Relaxed structures from a DFT study of the etch step (*N)2(*NH)SiF + HCl(g) → (*N)2SiClF···*NH2 (HCl adding across the Si-N back bond (to *NH)) on β-Si3N4(0001) with 6.0 F and 6.0 NH per nm²

They can include metastable forms, forms that only their symmetry keeps from distorting, and reference structures, such as a clean host or a free molecule. Many lattices were held, and may come from another functional. Learned potentials proposed many of the starting structures, and made any amorphous part.

A slab (1 Cl, 9 F, 28 H, 60 N and 45 Si atoms), relaxed in r2SCAN+rVV10 with the first 60 atoms held:
143
Lattice="13.1581 0 0 -6.5791 11.3953 0 0 0 22.5" pbc="T T F"
H 10.907 0.976 6
H 6.859 1.361 6
H 1.971 1.461 6
H 4.328 4.775 6
H 0.28 5.159 6
H 8.55 5.26 6
H -2.251 8.573 6
H 6.859 8.958 6
H 1.971 9.058 6
H 4.546 1.866 6.36
H -0.657 2.727 6.36
H 9.269 3.005 6.359
H -2.033 5.664 6.36
H 5.922 6.525 6.36
H 2.689 6.803 6.359
H 4.546 9.463 6.36
H -0.657 10.323 6.36
H -3.89 10.602 6.359
N 8.772 0 7.197
Si 10.487 0.212 7.197
Si 7.731 1.379 7.197
Si 1.52 2.207 7.197
N -0.203 2.392 7.197
N 4.609 2.426 7.197
N 8.752 2.779 7.197
N 2.193 3.798 7.197
Si 3.908 4.011 7.197
Si 1.152 5.177 7.197
Si 8.099 6.006 7.197
N -1.97 6.225 7.197
N 6.376 6.191 7.197
N 2.173 6.577 7.197
N -4.386 7.597 7.197
Si -2.672 7.809 7.197
Si 7.731 8.975 7.197
Si 1.52 9.804 7.197
N -0.203 9.989 7.197
N 4.609 10.023 7.197
N -4.406 10.375 7.197
N 4.386 0 8.649
N 10.985 1.02 8.649
N 1.97 1.372 8.649
N 6.783 1.406 8.649
Si 5.059 1.591 8.649
Si -1.152 2.42 8.649
Si 9.251 3.586 8.649
N -2.193 3.799 8.649
N 4.406 4.818 8.649
N 0.203 5.205 8.649
N 8.549 5.171 8.649
Si -1.52 5.389 8.649
Si 5.427 6.218 8.649
Si 2.672 7.384 8.649
N 4.386 7.597 8.649
N -2.173 8.617 8.649
N 1.97 8.969 8.649
N 6.782 9.003 8.649
Si 5.059 9.188 8.649
Si -1.152 10.017 8.649
Si -3.908 11.183 8.649
N 8.772 0 10.102
Si 10.488 0.203 10.091
Si 7.739 1.387 10.092
Si 1.51 2.21 10.092
N -0.218 2.387 10.105
N 4.622 2.415 10.104
N 8.753 2.795 10.103
N 2.192 3.799 10.103
Si 3.909 4 10.091
Si 1.159 5.185 10.091
Si 8.089 6.009 10.092
N -1.955 6.214 10.103
N 6.361 6.184 10.102
N 2.175 6.593 10.102
N -4.384 7.596 10.103
Si -2.668 7.797 10.093
Si 7.74 8.982 10.091
Si 1.509 9.809 10.09
N -0.219 9.983 10.105
N 4.623 10.015 10.102
N -4.403 10.391 10.104
N 10.949 1.027 11.536
N 1.995 1.4 11.537
N 6.795 1.375 11.538
N 4.37 4.826 11.534
N 0.213 5.175 11.539
N 8.567 5.195 11.536
N -2.202 8.616 11.54
N 1.995 8.997 11.534
N 6.795 8.969 11.534
Si 5.078 1.587 11.57
Si -1.165 2.406 11.571
Si 9.241 3.602 11.571
Si -1.507 5.385 11.571
Si 5.415 6.205 11.565
Si 2.67 7.406 11.562
Si 5.079 9.186 11.566
Si -1.162 10 11.572
Si -3.914 11.199 11.571
N 10.963 3.798 11.665
N 4.388 7.599 11.659
N -2.192 11.393 11.671
N -0.146 2.357 12.948
N 4.612 2.498 12.944
N 8.697 2.742 12.948
N 6.429 6.158 12.941
N 2.125 6.545 12.936
N -0.141 9.948 12.946
N 4.61 10.09 12.94
N -4.469 10.34 12.945
Si 10.464 0.223 12.978
Si 7.731 1.353 12.982
Si 1.54 2.219 12.981
Si 3.887 4.026 12.978
Si 1.164 5.158 12.969
Si 8.114 6.017 12.979
N -1.982 6.281 12.951
Si -2.696 7.817 12.983
Si 7.728 8.948 12.98
Si 1.545 9.815 12.979
N 2.193 3.798 13.13
N 8.769 7.595 13.133
N 2.193 11.394 13.133
H 4.656 1.981 13.815
H -0.638 2.503 13.825
H 9.173 3.008 13.805
H -2.088 5.712 13.787
H 5.961 6.388 13.81
H 2.556 6.838 13.805
H 4.648 9.571 13.81
H -0.608 10.179 13.815
H -4.025 10.621 13.811
F 10.932 1.053 14.256
F 6.767 1.328 14.254
F 2.034 1.402 14.259
F 4.344 4.867 14.255
F 0.238 5.178 14.277
F 8.599 5.196 14.255
F -2.235 8.66 14.257
F 6.766 8.928 14.253
F 2.043 8.991 14.253
H -0.895 4.424 15.655
Cl -2.044 3.944 15.971

A slab (1 Cl, 9 F, 28 H, 60 N and 45 Si atoms), relaxed in r2SCAN+rVV10 with the first 60 atoms held:
143
Lattice="13.1581 0 0 -6.5791 11.3953 0 0 0 22.5" pbc="T T F"
H 10.907 0.976 6
H 6.859 1.361 6
H 1.971 1.461 6
H 4.328 4.775 6
H 0.28 5.159 6
H 8.55 5.26 6
H -2.251 8.573 6
H 6.859 8.958 6
H 1.971 9.058 6
H 4.546 1.866 6.36
H -0.657 2.727 6.36
H 9.269 3.005 6.359
H -2.033 5.664 6.36
H 5.922 6.525 6.36
H 2.689 6.803 6.359
H 4.546 9.463 6.36
H -0.657 10.323 6.36
H -3.89 10.602 6.359
N 8.772 0 7.197
Si 10.487 0.212 7.197
Si 7.731 1.379 7.197
Si 1.52 2.207 7.197
N -0.203 2.392 7.197
N 4.609 2.426 7.197
N 8.752 2.779 7.197
N 2.193 3.798 7.197
Si 3.908 4.011 7.197
Si 1.152 5.177 7.197
Si 8.099 6.006 7.197
N -1.97 6.225 7.197
N 6.376 6.191 7.197
N 2.173 6.577 7.197
N -4.386 7.597 7.197
Si -2.672 7.809 7.197
Si 7.731 8.975 7.197
Si 1.52 9.804 7.197
N -0.203 9.989 7.197
N 4.609 10.023 7.197
N -4.406 10.375 7.197
N 4.386 0 8.649
N 10.985 1.02 8.649
N 1.97 1.372 8.649
N 6.783 1.406 8.649
Si 5.059 1.591 8.649
Si -1.152 2.42 8.649
Si 9.251 3.586 8.649
N -2.193 3.799 8.649
N 4.406 4.818 8.649
N 0.203 5.205 8.649
N 8.549 5.171 8.649
Si -1.52 5.389 8.649
Si 5.427 6.218 8.649
Si 2.672 7.384 8.649
N 4.386 7.597 8.649
N -2.173 8.617 8.649
N 1.97 8.969 8.649
N 6.782 9.003 8.649
Si 5.059 9.188 8.649
Si -1.152 10.017 8.649
Si -3.908 11.183 8.649
N 8.772 0.001 10.102
Si 10.488 0.203 10.092
Si 7.739 1.386 10.092
Si 1.509 2.21 10.092
N -0.219 2.388 10.105
N 4.62 2.415 10.104
N 8.754 2.795 10.103
N 2.191 3.799 10.104
Si 3.909 4 10.091
Si 1.159 5.185 10.091
Si 8.089 6.009 10.092
N -1.957 6.213 10.103
N 6.361 6.185 10.102
N 2.176 6.592 10.102
N -4.385 7.596 10.103
Si -2.668 7.797 10.092
Si 7.74 8.982 10.091
Si 1.509 9.809 10.091
N -0.219 9.985 10.104
N 4.622 10.014 10.102
N -4.402 10.391 10.104
N 10.949 1.027 11.536
N 1.994 1.4 11.538
N 6.794 1.375 11.537
N 4.37 4.825 11.534
N 0.213 5.177 11.54
N 8.568 5.195 11.536
N -2.201 8.616 11.539
N 1.994 8.996 11.533
N 6.795 8.969 11.534
Si 5.077 1.587 11.57
Si -1.165 2.406 11.572
Si 9.242 3.601 11.57
Si -1.507 5.385 11.571
Si 5.415 6.204 11.566
Si 2.67 7.406 11.562
Si 5.079 9.185 11.565
Si -1.163 10 11.571
Si -3.915 11.2 11.571
N 10.963 3.798 11.666
N 4.389 7.598 11.66
N -2.193 11.394 11.671
N -0.147 2.36 12.949
N 4.61 2.498 12.944
N 8.696 2.742 12.947
N 6.43 6.156 12.942
N 2.125 6.546 12.936
N -0.141 9.948 12.944
N 4.61 10.09 12.939
N -4.47 10.341 12.945
Si 10.464 0.222 12.978
Si 7.731 1.352 12.981
Si 1.538 2.22 12.982
Si 3.887 4.026 12.979
Si 1.164 5.159 12.97
Si 8.115 6.016 12.979
N -1.984 6.282 12.95
Si -2.696 7.818 12.981
Si 7.727 8.947 12.98
Si 1.545 9.814 12.978
N 2.192 3.8 13.133
N 8.769 7.595 13.133
N 2.192 11.393 13.132
H 4.646 1.978 13.813
H -0.634 2.535 13.824
H 9.168 3.01 13.805
H -2.1 5.709 13.781
H 5.962 6.389 13.81
H 2.559 6.836 13.805
H 4.652 9.572 13.81
H -0.608 10.183 13.813
H -4.028 10.624 13.812
F 10.933 1.048 14.257
F 6.767 1.327 14.253
F 2.035 1.403 14.259
F 4.345 4.867 14.255
F 0.237 5.185 14.278
F 8.605 5.197 14.255
F -2.234 8.666 14.253
F 6.765 8.927 14.253
F 2.043 8.991 14.252
H -0.92 4.482 15.653
Cl -1.986 3.831 15.955

A slab (1 Cl, 9 F, 28 H, 60 N and 45 Si atoms), relaxed in r2SCAN+rVV10 with the first 60 atoms held:
143
Lattice="13.1581 0 0 -6.5791 11.3953 0 0 0 22.5" pbc="T T F"
H 10.907 0.976 6
H 6.859 1.361 6
H 1.971 1.461 6
H 4.328 4.775 6
H 0.28 5.159 6
H 8.55 5.26 6
H -2.251 8.573 6
H 6.859 8.958 6
H 1.971 9.058 6
H 4.546 1.866 6.36
H -0.657 2.727 6.36
H 9.269 3.005 6.359
H -2.033 5.664 6.36
H 5.922 6.525 6.36
H 2.689 6.803 6.359
H 4.546 9.463 6.36
H -0.657 10.323 6.36
H -3.89 10.602 6.359
N 8.772 0 7.197
Si 10.487 0.212 7.197
Si 7.731 1.379 7.197
Si 1.52 2.207 7.197
N -0.203 2.392 7.197
N 4.609 2.426 7.197
N 8.752 2.779 7.197
N 2.193 3.798 7.197
Si 3.908 4.011 7.197
Si 1.152 5.177 7.197
Si 8.099 6.006 7.197
N -1.97 6.225 7.197
N 6.376 6.191 7.197
N 2.173 6.577 7.197
N -4.386 7.597 7.197
Si -2.672 7.809 7.197
Si 7.731 8.975 7.197
Si 1.52 9.804 7.197
N -0.203 9.989 7.197
N 4.609 10.023 7.197
N -4.406 10.375 7.197
N 4.386 0 8.649
N 10.985 1.02 8.649
N 1.97 1.372 8.649
N 6.783 1.406 8.649
Si 5.059 1.591 8.649
Si -1.152 2.42 8.649
Si 9.251 3.586 8.649
N -2.193 3.799 8.649
N 4.406 4.818 8.649
N 0.203 5.205 8.649
N 8.549 5.171 8.649
Si -1.52 5.389 8.649
Si 5.427 6.218 8.649
Si 2.672 7.384 8.649
N 4.386 7.597 8.649
N -2.173 8.617 8.649
N 1.97 8.969 8.649
N 6.782 9.003 8.649
Si 5.059 9.188 8.649
Si -1.152 10.017 8.649
Si -3.908 11.183 8.649
N 8.772 0.001 10.102
Si 10.488 0.203 10.092
Si 7.739 1.386 10.092
Si 1.509 2.21 10.092
N -0.219 2.387 10.105
N 4.622 2.416 10.104
N 8.753 2.795 10.103
N 2.191 3.799 10.104
Si 3.909 4 10.091
Si 1.159 5.185 10.091
Si 8.089 6.009 10.092
N -1.955 6.213 10.103
N 6.361 6.183 10.102
N 2.175 6.593 10.102
N -4.384 7.596 10.103
Si -2.668 7.797 10.093
Si 7.74 8.981 10.091
Si 1.509 9.809 10.091
N -0.219 9.984 10.104
N 4.623 10.015 10.102
N -4.403 10.391 10.104
N 10.949 1.027 11.536
N 1.995 1.4 11.537
N 6.795 1.375 11.538
N 4.37 4.825 11.535
N 0.213 5.176 11.54
N 8.568 5.195 11.537
N -2.202 8.616 11.539
N 1.995 8.997 11.533
N 6.795 8.968 11.534
Si 5.078 1.587 11.57
Si -1.165 2.406 11.571
Si 9.242 3.602 11.57
Si -1.507 5.385 11.571
Si 5.414 6.204 11.566
Si 2.67 7.406 11.562
Si 5.08 9.185 11.566
Si -1.163 10 11.571
Si -3.915 11.2 11.571
N 10.963 3.798 11.665
N 4.388 7.598 11.66
N -2.193 11.394 11.67
N -0.147 2.359 12.948
N 4.611 2.497 12.944
N 8.697 2.742 12.948
N 6.429 6.157 12.942
N 2.125 6.546 12.937
N -0.141 9.948 12.945
N 4.61 10.09 12.939
N -4.47 10.341 12.944
Si 10.465 0.222 12.978
Si 7.732 1.353 12.982
Si 1.539 2.219 12.981
Si 3.887 4.025 12.979
Si 1.164 5.158 12.97
Si 8.114 6.017 12.98
N -1.983 6.282 12.951
Si -2.696 7.818 12.982
Si 7.728 8.947 12.98
Si 1.545 9.815 12.979
N 2.192 3.799 13.133
N 8.769 7.595 13.133
N 2.193 11.394 13.132
H 4.648 1.978 13.814
H -0.635 2.529 13.823
H 9.172 3.01 13.805
H -2.1 5.708 13.782
H 5.962 6.389 13.81
H 2.558 6.837 13.806
H 4.655 9.573 13.81
H -0.609 10.182 13.813
H -4.029 10.625 13.812
F 10.935 1.047 14.257
F 6.768 1.328 14.254
F 2.035 1.402 14.258
F 4.346 4.866 14.256
F 0.238 5.183 14.278
F 8.599 5.198 14.257
F -2.234 8.666 14.253
F 6.766 8.928 14.253
F 2.043 8.992 14.253
H -0.929 4.453 15.612
Cl -2.036 3.866 15.903

A slab (1 Cl, 9 F, 28 H, 60 N and 45 Si atoms), relaxed in r2SCAN+rVV10 with the first 60 atoms held:
143
Lattice="13.1581 0 0 -6.5791 11.3953 0 0 0 22.5" pbc="T T F"
H 10.907 0.976 6
H 6.859 1.361 6
H 1.971 1.461 6
H 4.328 4.775 6
H 0.28 5.159 6
H 8.55 5.26 6
H -2.251 8.573 6
H 6.859 8.958 6
H 1.971 9.058 6
H 4.546 1.866 6.36
H -0.657 2.727 6.36
H 9.268 3.005 6.359
H -2.033 5.664 6.36
H 5.922 6.525 6.36
H 2.69 6.803 6.359
H 4.546 9.463 6.36
H -0.657 10.323 6.36
H -3.89 10.602 6.359
N 8.772 0 7.197
Si 10.487 0.212 7.197
Si 7.731 1.378 7.197
Si 1.52 2.207 7.197
N -0.203 2.392 7.197
N 4.609 2.426 7.197
N 8.752 2.779 7.197
N 2.193 3.798 7.197
Si 3.908 4.011 7.197
Si 1.152 5.177 7.197
Si 8.099 6.006 7.197
N -1.97 6.225 7.197
N 6.376 6.19 7.197
N 2.173 6.577 7.197
N -4.386 7.597 7.197
Si -2.672 7.809 7.197
Si 7.731 8.975 7.197
Si 1.52 9.804 7.197
N -0.203 9.989 7.197
N 4.609 10.023 7.197
N -4.406 10.375 7.197
N 4.386 0 8.649
N 10.985 1.02 8.649
N 1.97 1.372 8.649
N 6.782 1.406 8.649
Si 5.059 1.591 8.649
Si -1.152 2.42 8.649
Si 9.251 3.586 8.649
N -2.193 3.798 8.649
N 4.406 4.818 8.649
N 0.203 5.205 8.649
N 8.549 5.171 8.649
Si -1.52 5.39 8.649
Si 5.427 6.218 8.649
Si 2.672 7.384 8.649
N 4.386 7.597 8.649
N -2.173 8.617 8.649
N 1.97 8.969 8.649
N 6.782 9.003 8.649
Si 5.059 9.188 8.649
Si -1.152 10.017 8.649
Si -3.908 11.183 8.649
Si 10.491 0.19 10.082
Si 7.745 1.373 10.085
Si 1.512 2.187 10.141
N -0.221 2.395 10.092
N 4.628 2.424 10.1
N 8.762 2.786 10.102
N 2.194 3.781 10.106
Si 3.905 4.002 10.088
Si 1.165 5.164 10.089
Si 8.089 6.015 10.089
N -1.945 6.221 10.107
N 6.363 6.19 10.1
N 2.164 6.587 10.101
N -4.383 7.599 10.102
Si -2.668 7.806 10.094
Si 7.744 8.99 10.092
Si 1.504 9.8 10.094
N -0.221 9.986 10.105
N 4.625 10.01 10.104
N -4.402 10.4 10.112
N 2.201 11.385 10.1
N 10.963 1.018 11.533
N 6.807 1.338 11.521
Si -1.206 2.423 11.493
N 4.34 4.865 11.511
N 0.222 5.108 11.543
N 8.57 5.194 11.531
N -2.215 8.638 11.534
N 1.983 8.982 11.538
N 6.791 8.956 11.531
N 1.912 1.381 11.615
Si 5.099 1.612 11.566
Si 9.229 3.602 11.568
Si -1.49 5.398 11.571
Si 5.414 6.212 11.56
Si 2.66 7.389 11.569
Si 5.08 9.179 11.566
Si -1.175 10.025 11.569
Si -3.926 11.216 11.599
N 4.383 0.028 11.666
N -2.201 3.811 11.666
N 4.379 7.6 11.67
N 4.812 2.625 12.912
N 8.696 2.726 12.937
N 6.434 6.149 12.934
N -1.946 6.31 12.941
N 2.105 6.522 12.943
N -0.158 9.95 12.947
N 4.622 10.098 12.938
Si 10.434 0.206 12.964
Si 7.723 1.34 12.972
N -0.195 2.342 12.964
Si 3.919 4.053 12.966
Si 1.19 5.103 12.974
Si 8.118 6.006 12.979
Si -2.695 7.832 12.977
Si 7.723 8.923 12.979
Si 1.523 9.797 12.981
N -4.477 10.31 12.953
N 8.774 7.578 13.13
N 2.18 11.377 13.124
N 2.231 3.755 13.155
Si 1.7 2.11 13.266
H -0.526 1.53 13.497
H -0.471 3.085 13.614
H 4.821 2.1 13.779
H 9.089 3.044 13.816
H -1.886 5.808 13.82
H 5.962 6.365 13.806
H 2.565 6.79 13.806
H 4.659 9.581 13.809
H -0.624 10.199 13.812
H -4.023 10.581 13.818
F 2.942 1.217 13.863
F 10.931 1.049 14.231
F 4.335 4.937 14.23
F 0.172 5.032 14.209
F 8.614 5.172 14.245
F 6.748 8.887 14.242
F 6.784 1.308 14.258
F -2.24 8.665 14.256
F 2.032 8.979 14.251
Cl 0.945 1.887 15.349
